Relaxed structures: P-4m2 Ga2AsP(100) [zincblende (110)] on Pmc21 InGaN2(100) [wurtzite (11-20)]

3 cells of Ga2AsP(100) on 2 of InGaN2(100), with [001] along [001]; the film is strained by −0.3% and −2.0% in the plane and +0.9% along its normal. The learned potential PET-MAD placed the film on the substrate, for up to three pairs of terminations. DFT then relaxed up to 6 Å on each side of the interface, with the rest of the substrate held and the rest of the film rigid, and the same atoms of each slab alone.

The interface (18 As, 64 Ga, 28 In, 56 N and 18 P atoms), relaxed in r2SCAN+rVV10:
184
Lattice="5.4497 0 0 0 11.697 0 0 0 60.48" pbc="T T F"
N 4.616 3.784 7.349
N 4.616 9.632 7.349
N 1.891 2.066 7.353
N 1.891 7.915 7.353
Ga 0.09 2.215 7.676
Ga 2.816 3.635 7.675
Ga 0.09 8.063 7.676
Ga 2.816 9.484 7.675
In 2.705 0.974 8.988
In 5.43 4.876 8.986
In 2.705 6.823 8.988
In 5.43 10.724 8.986
N 4.872 1.088 9.093
N 2.149 4.763 9.093
N 4.872 6.936 9.093
N 2.149 10.611 9.093
N 1.956 2.067 10.715
N 4.682 3.783 10.713
N 1.956 7.915 10.715
N 4.682 9.631 10.713
Ga 0.01 2.002 10.766
Ga 2.736 3.847 10.765
Ga 0.01 7.85 10.766
Ga 2.736 9.695 10.765
In 2.726 1.012 12.401
N 4.896 1.078 12.401
In 0.001 4.837 12.401
N 2.172 4.771 12.401
In 2.726 6.86 12.401
N 4.896 6.926 12.401
N 2.172 10.619 12.401
In 0.001 10.685 12.401
Ga 0.007 1.987 14.071
N 1.951 2.085 14.071
N 4.676 3.763 14.071
Ga 2.732 3.862 14.071
Ga 0.007 7.835 14.071
N 1.951 7.934 14.071
N 4.676 9.612 14.071
Ga 2.732 9.71 14.071
In 2.726 1.012 15.742
N 4.896 1.078 15.742
In 0.001 4.837 15.742
N 2.172 4.771 15.742
In 2.726 6.86 15.742
N 4.896 6.926 15.742
N 2.172 10.619 15.742
In 0.001 10.685 15.742
Ga 0.007 1.987 17.412
N 1.951 2.085 17.412
N 4.676 3.763 17.412
Ga 2.732 3.862 17.412
Ga 0.007 7.835 17.412
N 1.951 7.934 17.412
N 4.676 9.612 17.412
Ga 2.732 9.71 17.412
In 2.726 1.012 19.083
N 4.896 1.078 19.083
In 0.001 4.837 19.083
N 2.172 4.771 19.083
In 2.726 6.86 19.083
N 4.896 6.926 19.083
N 2.172 10.619 19.083
In 0.001 10.685 19.083
Ga 0.007 1.987 20.753
N 1.951 2.085 20.753
N 4.676 3.763 20.753
Ga 2.732 3.862 20.753
Ga 0.007 7.835 20.753
N 1.951 7.934 20.753
N 4.676 9.612 20.753
Ga 2.732 9.71 20.753
In 2.726 1.012 22.424
N 4.896 1.078 22.424
In 0.001 4.837 22.424
N 2.172 4.771 22.424
In 2.726 6.86 22.424
N 4.896 6.926 22.424
N 2.172 10.619 22.424
In 0.001 10.685 22.424
Ga 0.007 1.987 24.095
N 1.951 2.085 24.095
N 4.676 3.763 24.095
Ga 2.732 3.862 24.095
Ga 0.007 7.835 24.095
N 1.951 7.934 24.095
N 4.676 9.612 24.095
Ga 2.732 9.71 24.095
N 4.869 1.041 25.634
In 0.003 4.848 25.742
In 2.717 1.008 25.796
N 2.158 4.78 25.763
In 2.731 6.847 25.757
N 4.9 6.93 25.799
N 2.158 10.591 25.792
In 5.423 10.668 25.803
Ga 5.403 1.977 27.28
N 1.873 2.117 27.411
N 4.606 3.785 27.376
Ga 2.669 3.853 27.441
Ga 0.038 7.812 27.454
N 1.964 7.873 27.476
N 4.654 9.518 27.494
Ga 2.708 9.681 27.456
N 4.657 0.98 28.618
In 5.318 4.62 29.125
N 2.148 4.857 29.133
N 2.107 10.443 29.117
In 5.323 10.807 29.062
In 2.688 1.05 29.165
In 2.769 6.918 29.161
N 4.953 6.868 29.312
P 0.496 7.294 30.733
Ga 1.783 9.608 30.839
Ga 1.831 4.974 31.113
Ga 1.425 1.466 31.25
P 0.139 3.411 31.333
P 0.212 11.184 31.526
Ga 4.622 7.335 32.93
As 3.004 9.142 32.951
As 3.12 5.419 33.083
As 2.922 1.463 33.197
Ga 4.364 3.383 33.293
Ga 4.274 11.163 33.312
P 0.281 7.298 35.042
Ga 1.637 9.206 35.036
Ga 1.571 1.436 35.143
Ga 1.637 5.389 35.065
P 0.318 3.422 35.152
P 0.283 11.156 35.151
As 3.011 1.439 37.074
Ga 4.428 3.386 37.074
As 3.011 5.338 37.074
Ga 4.428 7.285 37.074
As 3.011 9.237 37.074
Ga 4.428 11.184 37.074
Ga 1.612 1.462 39.048
P 0.286 3.407 39.047
Ga 1.612 5.361 39.048
P 0.286 7.306 39.047
Ga 1.612 9.26 39.048
P 0.286 11.205 39.047
As 3.011 1.439 41.022
Ga 4.428 3.386 41.021
As 3.011 5.338 41.022
Ga 4.428 7.285 41.021
As 3.011 9.237 41.022
Ga 4.428 11.184 41.021
Ga 1.612 1.462 42.996
P 0.286 3.407 42.994
Ga 1.612 5.361 42.996
P 0.286 7.306 42.994
Ga 1.612 9.26 42.996
P 0.286 11.205 42.994
As 3.011 1.439 44.969
Ga 4.428 3.386 44.969
As 3.011 5.338 44.969
Ga 4.428 7.285 44.969
As 3.011 9.237 44.969
Ga 4.428 11.184 44.969
Ga 1.612 1.462 46.943
P 0.286 3.407 46.942
Ga 1.612 5.361 46.943
P 0.286 7.306 46.942
Ga 1.612 9.26 46.943
P 0.286 11.205 46.942
As 2.976 1.459 48.946
Ga 4.403 3.409 48.883
As 2.976 5.358 48.946
Ga 4.403 7.308 48.883
As 2.976 9.257 48.946
Ga 4.403 11.207 48.883
P 0.282 3.411 50.845
P 0.282 7.31 50.845
P 0.282 11.209 50.845
Ga 1.614 1.462 51.002
Ga 1.614 5.361 51.002
Ga 1.614 9.26 51.002
Ga 4.005 3.41 52.41
Ga 4.005 7.309 52.41
Ga 4.005 11.208 52.41
As 2.827 1.46 53.151
As 2.827 5.359 53.151
As 2.827 9.258 53.151

The strained slab of P-4m2 Ga2AsP(100) [zincblende (110)] alone (18 As, 36 Ga and 18 P atoms), relaxed in r2SCAN+rVV10:
72
Lattice="5.4497 0 0 0 11.697 0 0 0 35.84" pbc="T T F"
P 0.109 3.396 6.835
P 0.109 7.295 6.835
P 0.109 11.194 6.835
Ga 1.246 1.448 7.379
Ga 1.246 5.346 7.379
Ga 1.246 9.246 7.379
Ga 4.446 3.398 8.933
Ga 4.446 7.297 8.933
Ga 4.446 11.196 8.933
As 3.022 1.448 8.985
As 3.022 5.347 8.985
As 3.022 9.246 8.986
Ga 1.61 1.45 10.969
P 0.278 3.399 10.951
Ga 1.61 5.349 10.969
P 0.278 7.298 10.951
Ga 1.61 9.248 10.969
P 0.278 11.197 10.951
As 3.018 1.447 12.929
Ga 4.434 3.394 12.928
As 3.018 5.346 12.929
Ga 4.434 7.293 12.928
As 3.018 9.245 12.929
Ga 4.434 11.192 12.928
Ga 1.619 1.47 14.903
P 0.293 3.415 14.901
Ga 1.619 5.369 14.903
P 0.293 7.314 14.901
Ga 1.619 9.268 14.903
P 0.293 11.213 14.901
As 3.018 1.447 16.876
Ga 4.434 3.394 16.876
As 3.018 5.346 16.876
Ga 4.434 7.293 16.876
As 3.018 9.245 16.876
Ga 4.434 11.192 16.876
P 0.293 3.415 18.849
P 0.293 7.314 18.849
P 0.293 11.213 18.849
Ga 1.619 1.47 18.85
Ga 1.619 5.369 18.85
Ga 1.619 9.268 18.85
As 3.018 1.447 20.824
Ga 4.434 3.394 20.823
As 3.018 5.346 20.824
Ga 4.434 7.293 20.823
As 3.018 9.245 20.824
Ga 4.434 11.192 20.823
Ga 1.619 1.47 22.798
P 0.293 3.415 22.796
Ga 1.619 5.369 22.798
P 0.293 7.314 22.796
Ga 1.619 9.268 22.798
P 0.293 11.213 22.796
Ga 4.41 3.417 24.738
Ga 4.41 7.316 24.738
Ga 4.41 11.215 24.738
As 2.983 1.467 24.801
As 2.983 5.366 24.801
As 2.983 9.265 24.801
P 0.289 3.42 26.7
P 0.289 7.319 26.7
P 0.289 11.217 26.7
Ga 1.621 1.47 26.857
Ga 1.621 5.369 26.857
Ga 1.621 9.268 26.857
Ga 4.012 3.418 28.265
Ga 4.012 7.317 28.265
Ga 4.012 11.216 28.265
As 2.834 1.468 29.005
As 2.834 5.367 29.005
As 2.834 9.266 29.005

The interface (18 As, 64 Ga, 28 In, 56 N and 18 P atoms), relaxed in r2SCAN+rVV10:
184
Lattice="5.4497 0 0 0 11.697 0 0 0 60.48" pbc="T T F"
N 4.89 1.085 7.503
N 2.165 4.765 7.503
N 4.89 6.934 7.503
N 2.165 10.613 7.503
In 2.839 0.889 7.611
In 0.112 4.96 7.608
In 2.839 6.738 7.611
In 0.112 10.808 7.608
Ga 0.002 1.978 9.12
N 1.946 2.096 9.113
N 4.671 3.754 9.111
Ga 2.727 3.872 9.12
Ga 0.002 7.827 9.12
N 1.946 7.945 9.113
N 4.671 9.603 9.111
Ga 2.727 9.72 9.12
In 2.729 1.014 10.82
N 4.904 1.08 10.819
In 0.004 4.834 10.819
N 2.178 4.769 10.82
In 2.729 6.862 10.82
N 4.904 6.928 10.819
N 2.178 10.617 10.82
In 0.004 10.683 10.819
Ga 0.007 1.987 12.48
N 1.951 2.085 12.48
N 4.676 3.763 12.48
Ga 2.732 3.862 12.48
Ga 0.007 7.835 12.48
N 1.951 7.934 12.48
N 4.676 9.612 12.48
Ga 2.732 9.71 12.48
In 2.726 1.012 14.151
N 4.896 1.078 14.151
In 0.001 4.837 14.151
N 2.172 4.771 14.151
In 2.726 6.86 14.151
N 4.896 6.926 14.151
N 2.172 10.619 14.151
In 0.001 10.685 14.151
Ga 0.007 1.987 15.821
N 1.951 2.085 15.821
N 4.676 3.763 15.821
Ga 2.732 3.862 15.821
Ga 0.007 7.835 15.821
N 1.951 7.934 15.821
N 4.676 9.612 15.821
Ga 2.732 9.71 15.821
In 2.726 1.012 17.492
N 4.896 1.078 17.492
In 0.001 4.837 17.492
N 2.172 4.771 17.492
In 2.726 6.86 17.492
N 4.896 6.926 17.492
N 2.172 10.619 17.492
In 0.001 10.685 17.492
Ga 0.007 1.987 19.162
N 1.951 2.085 19.162
N 4.676 3.763 19.162
Ga 2.732 3.862 19.162
Ga 0.007 7.835 19.162
N 1.951 7.934 19.162
N 4.676 9.612 19.162
Ga 2.732 9.71 19.162
In 2.726 1.012 20.833
N 4.896 1.078 20.833
In 0.001 4.837 20.833
N 2.172 4.771 20.833
In 2.726 6.86 20.833
N 4.896 6.926 20.833
N 2.172 10.619 20.833
In 0.001 10.685 20.833
Ga 0.007 1.987 22.503
N 1.951 2.085 22.503
N 4.676 3.763 22.503
Ga 2.732 3.862 22.503
Ga 0.007 7.835 22.503
N 1.951 7.934 22.503
N 4.676 9.612 22.503
Ga 2.732 9.71 22.503
In 2.726 1.012 24.174
N 4.896 1.078 24.174
In 0.001 4.837 24.174
N 2.172 4.771 24.174
In 2.726 6.86 24.174
N 4.896 6.926 24.174
N 2.172 10.619 24.174
In 0.001 10.685 24.174
Ga 0.013 1.968 25.805
N 4.685 3.731 25.814
Ga 2.748 3.811 25.793
Ga 0.018 7.892 25.756
N 1.96 2.026 25.923
N 1.959 7.974 25.87
N 4.689 9.667 25.931
Ga 2.731 9.755 25.872
N 2.189 4.789 27.344
N 4.865 6.86 27.324
N 4.829 1.104 27.437
In 0.055 4.792 27.456
In 2.716 6.818 27.505
N 2.15 10.61 27.597
In 2.66 1.064 27.737
In 5.408 10.744 27.68
Ga 5.424 7.858 28.766
Ga 5.294 2.084 29.054
N 4.707 3.947 29.226
Ga 2.756 4.243 29.187
Ga 2.685 9.675 29.242
N 1.936 2.397 29.333
N 1.88 7.824 29.256
N 4.609 9.455 29.337
Ga 0.464 4.643 30.655
P 1.232 7.097 30.782
Ga 0.051 0.797 31.043
P 1.583 2.564 31.066
P 1.665 10.775 31.08
Ga 0.021 9.176 31.152
As 4.356 4.931 32.673
Ga 2.748 6.78 32.764
Ga 3.01 2.924 32.88
As 4.099 8.776 33.02
As 4.281 0.902 33.076
Ga 2.776 10.755 33.114
P 1.575 2.97 34.829
Ga 0.147 4.881 34.808
P 1.535 6.791 34.833
Ga 0.189 8.712 34.899
Ga 0.269 1.02 34.956
P 1.444 10.702 34.989
As 4.245 0.969 36.859
Ga 2.829 2.915 36.858
As 4.245 4.868 36.859
Ga 2.829 6.814 36.858
As 4.245 8.767 36.859
Ga 2.829 10.713 36.858
Ga 0.195 0.992 38.833
P 1.521 2.937 38.831
Ga 0.195 4.891 38.833
P 1.521 6.836 38.831
Ga 0.195 8.79 38.833
P 1.521 10.735 38.831
As 4.245 0.969 40.806
Ga 2.829 2.915 40.806
As 4.245 4.868 40.806
Ga 2.829 6.814 40.806
As 4.245 8.767 40.806
Ga 2.829 10.713 40.806
Ga 0.195 0.992 42.781
P 1.521 2.937 42.779
Ga 0.195 4.891 42.781
P 1.521 6.836 42.779
Ga 0.195 8.79 42.781
P 1.521 10.735 42.779
As 4.245 0.969 44.754
Ga 2.829 2.915 44.754
As 4.245 4.868 44.754
Ga 2.829 6.814 44.754
As 4.245 8.767 44.754
Ga 2.829 10.713 44.754
Ga 0.195 0.992 46.728
P 1.521 2.937 46.727
Ga 0.195 4.891 46.728
P 1.521 6.836 46.727
Ga 0.195 8.79 46.728
P 1.521 10.735 46.727
As 4.281 0.988 48.731
Ga 2.853 2.938 48.668
As 4.281 4.887 48.731
Ga 2.853 6.837 48.668
As 4.281 8.786 48.731
Ga 2.853 10.736 48.668
P 1.524 2.941 50.63
P 1.524 6.84 50.63
P 1.524 10.739 50.63
Ga 0.193 0.992 50.787
Ga 0.193 4.891 50.787
Ga 0.193 8.79 50.787
Ga 3.252 2.94 52.195
Ga 3.252 6.838 52.195
Ga 3.252 10.738 52.195
As 4.429 0.989 52.935
As 4.429 4.888 52.935
As 4.429 8.787 52.935

The interface (18 As, 64 Ga, 28 In, 56 N and 18 P atoms), relaxed in r2SCAN+rVV10:
184
Lattice="5.4497 0 0 0 11.697 0 0 0 60.48" pbc="T T F"
N 1.891 2.066 7.378
N 4.616 3.784 7.375
N 1.891 7.915 7.378
N 4.616 9.632 7.375
Ga 0.09 2.215 7.702
Ga 2.816 3.635 7.701
Ga 0.09 8.063 7.702
Ga 2.816 9.484 7.701
In 2.705 0.974 9.013
In 5.43 4.876 9.012
In 2.705 6.823 9.013
In 5.43 10.724 9.012
N 4.872 1.088 9.119
N 2.149 4.763 9.119
N 4.872 6.936 9.119
N 2.149 10.611 9.119
N 1.956 2.067 10.741
N 4.682 3.783 10.739
N 1.956 7.915 10.741
N 4.682 9.631 10.739
Ga 0.01 2.002 10.792
Ga 2.736 3.847 10.791
Ga 0.01 7.85 10.792
Ga 2.736 9.695 10.791
In 2.726 1.012 12.426
N 4.896 1.078 12.426
In 0.001 4.837 12.426
N 2.172 4.771 12.426
In 2.726 6.86 12.426
N 4.896 6.926 12.426
N 2.172 10.619 12.426
In 0.001 10.685 12.426
Ga 0.007 1.987 14.097
N 1.951 2.085 14.097
N 4.676 3.763 14.097
Ga 2.732 3.862 14.097
Ga 0.007 7.835 14.097
N 1.951 7.934 14.097
N 4.676 9.612 14.097
Ga 2.732 9.71 14.097
In 2.726 1.012 15.767
N 4.896 1.078 15.767
In 0.001 4.837 15.767
N 2.172 4.771 15.767
In 2.726 6.86 15.767
N 4.896 6.926 15.767
N 2.172 10.619 15.767
In 0.001 10.685 15.767
Ga 0.007 1.987 17.438
N 1.951 2.085 17.438
N 4.676 3.763 17.438
Ga 2.732 3.862 17.438
Ga 0.007 7.835 17.438
N 1.951 7.934 17.438
N 4.676 9.612 17.438
Ga 2.732 9.71 17.438
In 2.726 1.012 19.108
N 4.896 1.078 19.108
In 0.001 4.837 19.108
N 2.172 4.771 19.108
In 2.726 6.86 19.108
N 4.896 6.926 19.108
N 2.172 10.619 19.108
In 0.001 10.685 19.108
Ga 0.007 1.987 20.779
N 1.951 2.085 20.779
N 4.676 3.763 20.779
Ga 2.732 3.862 20.779
Ga 0.007 7.835 20.779
N 1.951 7.934 20.779
N 4.676 9.612 20.779
Ga 2.732 9.71 20.779
In 2.726 1.012 22.45
N 4.896 1.078 22.45
In 0.001 4.837 22.45
N 2.172 4.771 22.45
In 2.726 6.86 22.45
N 4.896 6.926 22.45
N 2.172 10.619 22.45
In 0.001 10.685 22.45
Ga 0.007 1.987 24.12
N 1.951 2.085 24.12
N 4.676 3.763 24.12
Ga 2.732 3.862 24.12
Ga 0.007 7.835 24.12
N 1.951 7.934 24.12
N 4.676 9.612 24.12
Ga 2.732 9.71 24.12
N 2.145 10.651 25.652
In 2.697 1.021 25.823
N 4.883 1.101 25.826
N 2.171 4.775 25.807
In 0.003 4.852 25.778
In 2.725 6.852 25.761
N 4.88 6.923 25.802
In 5.444 10.683 25.842
Ga 2.675 9.725 27.309
N 1.876 7.925 27.388
Ga 5.438 2.014 27.493
N 1.928 2.185 27.495
N 4.678 3.817 27.49
Ga 2.75 3.894 27.465
Ga 5.394 7.856 27.484
N 4.594 9.591 27.478
N 1.898 10.777 28.58
In 2.622 0.918 29.058
In 0.038 4.808 29.144
In 2.619 7.038 29.097
N 4.849 1.272 29.184
N 2.194 4.846 29.233
N 4.866 6.85 29.202
In 5.421 10.653 29.244
Ga 4.537 2.073 30.931
As 3.193 4.381 30.866
Ga 4.479 6.704 31.21
As 2.742 8.362 31.322
Ga 4.245 10.248 31.402
As 2.843 0.509 31.58
Ga 1.657 4.378 33.033
P 0.187 2.539 33.059
P 0.283 6.311 33.16
Ga 1.469 8.319 33.327
Ga 1.371 0.533 33.382
P 0.12 10.237 33.352
Ga 4.359 2.5 35.13
As 2.911 4.413 35.126
As 2.918 0.548 35.231
Ga 4.374 6.32 35.153
As 2.943 8.273 35.221
Ga 4.284 10.259 35.259
Ga 1.521 0.52 37.166
P 0.195 2.465 37.164
Ga 1.521 4.419 37.166
P 0.195 6.364 37.164
Ga 1.521 8.318 37.166
P 0.195 10.263 37.164
As 2.92 0.497 39.139
Ga 4.336 2.444 39.139
As 2.92 4.396 39.139
Ga 4.336 6.343 39.139
As 2.92 8.295 39.139
Ga 4.336 10.242 39.139
Ga 1.521 0.52 41.114
P 0.195 2.465 41.112
Ga 1.521 4.419 41.114
P 0.195 6.364 41.112
Ga 1.521 8.318 41.114
P 0.195 10.263 41.112
As 2.92 0.497 43.087
Ga 4.336 2.444 43.087
As 2.92 4.396 43.087
Ga 4.336 6.343 43.087
As 2.92 8.295 43.087
Ga 4.336 10.242 43.087
Ga 1.521 0.52 45.061
P 0.195 2.465 45.06
Ga 1.521 4.419 45.061
P 0.195 6.364 45.06
Ga 1.521 8.318 45.061
P 0.195 10.263 45.06
As 2.92 0.497 47.035
Ga 4.336 2.444 47.034
As 2.92 4.396 47.035
Ga 4.336 6.343 47.034
As 2.92 8.295 47.035
Ga 4.336 10.242 47.034
Ga 1.511 0.506 48.995
P 0.178 2.455 49.011
Ga 1.511 4.405 48.995
P 0.178 6.354 49.011
Ga 1.511 8.304 48.995
P 0.178 10.253 49.011
As 2.926 0.508 50.976
Ga 4.346 2.458 51.031
As 2.926 4.407 50.976
Ga 4.346 6.357 51.031
As 2.926 8.306 50.976
Ga 4.346 10.256 51.031
Ga 1.151 0.506 52.581
Ga 1.151 4.405 52.581
Ga 1.151 8.304 52.581
P 0.015 2.456 53.124
P 0.015 6.355 53.124
P 0.015 10.254 53.124

The strained slab of P-4m2 Ga2AsP(100) [zincblende (110)] alone (18 As, 36 Ga and 18 P atoms), relaxed in r2SCAN+rVV10:
72
Lattice="5.4497 0 0 0 11.697 0 0 0 35.84" pbc="T T F"
As 2.719 0.505 6.835
As 2.719 4.404 6.836
As 2.72 8.303 6.835
Ga 3.899 2.455 7.576
Ga 3.899 6.354 7.575
Ga 3.899 10.254 7.575
Ga 1.515 0.51 8.988
Ga 1.515 4.409 8.988
Ga 1.515 8.309 8.988
P 0.179 2.459 9.137
P 0.179 6.359 9.138
P 0.178 10.258 9.138
As 2.878 0.513 11.043
As 2.878 4.413 11.042
As 2.879 8.312 11.043
Ga 4.308 2.463 11.105
Ga 4.308 6.362 11.105
Ga 4.308 10.261 11.105
Ga 1.514 0.52 13.048
P 0.188 2.465 13.046
Ga 1.514 4.419 13.048
P 0.188 6.364 13.046
Ga 1.514 8.318 13.048
P 0.188 10.263 13.046
As 2.913 0.497 15.021
Ga 4.329 2.444 15.021
As 2.913 4.396 15.021
Ga 4.329 6.343 15.021
As 2.913 8.295 15.021
Ga 4.329 10.242 15.021
Ga 1.514 0.52 16.995
P 0.188 2.465 16.994
Ga 1.514 4.419 16.995
P 0.188 6.364 16.994
Ga 1.514 8.318 16.995
P 0.188 10.263 16.994
As 2.913 0.497 18.969
Ga 4.329 2.444 18.968
As 2.913 4.396 18.969
Ga 4.329 6.343 18.968
As 2.913 8.295 18.969
Ga 4.329 10.242 18.968
Ga 1.514 0.52 20.943
P 0.188 2.465 20.941
Ga 1.514 4.419 20.943
P 0.188 6.364 20.941
Ga 1.514 8.318 20.943
P 0.188 10.263 20.941
As 2.913 0.497 22.916
Ga 4.329 2.444 22.916
As 2.913 4.396 22.916
Ga 4.329 6.343 22.916
As 2.913 8.295 22.916
Ga 4.329 10.242 22.916
Ga 1.504 0.506 24.877
P 0.171 2.455 24.893
Ga 1.504 4.405 24.877
P 0.171 6.354 24.893
Ga 1.504 8.304 24.877
P 0.171 10.253 24.893
As 2.92 0.508 26.858
Ga 4.34 2.458 26.913
As 2.92 4.407 26.858
Ga 4.34 6.357 26.913
As 2.92 8.306 26.858
Ga 4.34 10.256 26.913
Ga 1.144 0.506 28.463
Ga 1.144 4.405 28.463
Ga 1.144 8.304 28.463
P 0.008 2.456 29.005
P 0.008 6.355 29.005
P 0.008 10.254 29.005
